Relaxed structures: Nb6NiAu

In Nb6NiAu, every Au atom was replaced by Cu, Ag or Pt. Each began in the structure of Nb6NiAu, and the atoms and the lattice relaxed within its symmetry.

Nb6NiAu (Pm-3), relaxed in PBEsol (our DFT code):
{"group": "Pm-3", "cell": {"a": 5.108}, "sites": [["Au", "1b", 0.5, 0.5, 0.5], ["Nb", "6f", 0, 0.5, 0.2441], ["Ni", "1a", 0, 0, 0]]}

Nb6NiAu (Pm-3), relaxed in SG4 (VASP):
{"group": "Pm-3", "cell": {"a": 5.105}, "sites": [["Au", "1b", 0.5, 0.5, 0.5], ["Nb", "6f", 0, 0.5, 0.2446], ["Ni", "1a", 0, 0, 0]]}

Nb6NiAu (Pm-3), relaxed in r2SCAN+rVV10 (our DFT code):
{"group": "Pm-3", "cell": {"a": 5.133}, "sites": [["Au", "1b", 0.5, 0.5, 0.5], ["Nb", "6f", 0, 0.5, 0.2443], ["Ni", "1a", 0, 0, 0]]}

Nb6NiAu (Pm-3), relaxed in HISS+SOC (our DFT code):
{"group": "Pm-3", "cell": {"a": 5.127}, "sites": [["Au", "1b", 0.5, 0.5, 0.5], ["Nb", "6f", 0, 0.5, 0.246], ["Ni", "1a", 0, 0, 0]]}

Nb6NiAu (Pm-3), relaxed in HSE06 (our DFT code):
{"group": "Pm-3", "cell": {"a": 5.131}, "sites": [["Au", "1b", 0.5, 0.5, 0.5], ["Nb", "6f", 0, 0.5, 0.2441], ["Ni", "1a", 0, 0, 0]]}

Nb6NiCu (Pm-3), relaxed in PBEsol (our DFT code):
{"group": "Pm-3", "cell": {"a": 5.046}, "sites": [["Cu", "1b", 0.5, 0.5, 0.5], ["Nb", "6f", 0, 0.5, 0.2472], ["Ni", "1a", 0, 0, 0]]}

Nb6NiCu (Pm-3), relaxed in r2SCAN+rVV10 (our DFT code):
{"group": "Pm-3", "cell": {"a": 5.071}, "sites": [["Cu", "1b", 0.5, 0.5, 0.5], ["Nb", "6f", 0, 0.5, 0.2474], ["Ni", "1a", 0, 0, 0]]}

Nb6NiCu (Pm-3), relaxed in HISS+SOC (our DFT code):
{"group": "Pm-3", "cell": {"a": 5.071}, "sites": [["Cu", "1b", 0.5, 0.5, 0.5], ["Nb", "6f", 0, 0.5, 0.2473], ["Ni", "1a", 0, 0, 0]]}

Nb6NiAg (Pm-3), relaxed in PBEsol (our DFT code):
{"group": "Pm-3", "cell": {"a": 5.107}, "sites": [["Ag", "1b", 0.5, 0.5, 0.5], ["Nb", "6f", 0, 0.5, 0.2434], ["Ni", "1a", 0, 0, 0]]}

Nb6NiAg (Pm-3), relaxed in r2SCAN+rVV10 (our DFT code):
{"group": "Pm-3", "cell": {"a": 5.133}, "sites": [["Ag", "1b", 0.5, 0.5, 0.5], ["Nb", "6f", 0, 0.5, 0.2436], ["Ni", "1a", 0, 0, 0]]}

Nb6NiAg (Pm-3), relaxed in HISS+SOC (our DFT code):
{"group": "Pm-3", "cell": {"a": 5.131}, "sites": [["Ag", "1b", 0.5, 0.5, 0.5], ["Nb", "6f", 0, 0.5, 0.2443], ["Ni", "1a", 0, 0, 0]]}

Nb6NiPt (Pm-3), relaxed in PBEsol (our DFT code):
{"group": "Pm-3", "cell": {"a": 5.086}, "sites": [["Nb", "6f", 0, 0.5, 0.2483], ["Ni", "1a", 0, 0, 0], ["Pt", "1b", 0.5, 0.5, 0.5]]}

Nb6NiPt (Pm-3), relaxed in SG4 (VASP):
{"group": "Pm-3", "cell": {"a": 5.084}, "sites": [["Nb", "6f", 0, 0.5, 0.2486], ["Ni", "1a", 0, 0, 0], ["Pt", "1b", 0.5, 0.5, 0.5]]}

Nb6NiPt (Pm-3), relaxed in r2SCAN+rVV10 (our DFT code):
{"group": "Pm-3", "cell": {"a": 5.111}, "sites": [["Nb", "6f", 0, 0.5, 0.2481], ["Ni", "1a", 0, 0, 0], ["Pt", "1b", 0.5, 0.5, 0.5]]}

Nb6NiPt (Pm-3), relaxed in HISS+SOC (our DFT code):
{"group": "Pm-3", "cell": {"a": 5.1}, "sites": [["Nb", "6f", 0, 0.5, 0.2484], ["Ni", "1a", 0, 0, 0], ["Pt", "1b", 0.5, 0.5, 0.5]]}

Nb6NiPt (Pm-3), relaxed in HSE06 (our DFT code):
{"group": "Pm-3", "cell": {"a": 5.107}, "sites": [["Nb", "6f", 0, 0.5, 0.2484], ["Ni", "1a", 0, 0, 0], ["Pt", "1b", 0.5, 0.5, 0.5]]}
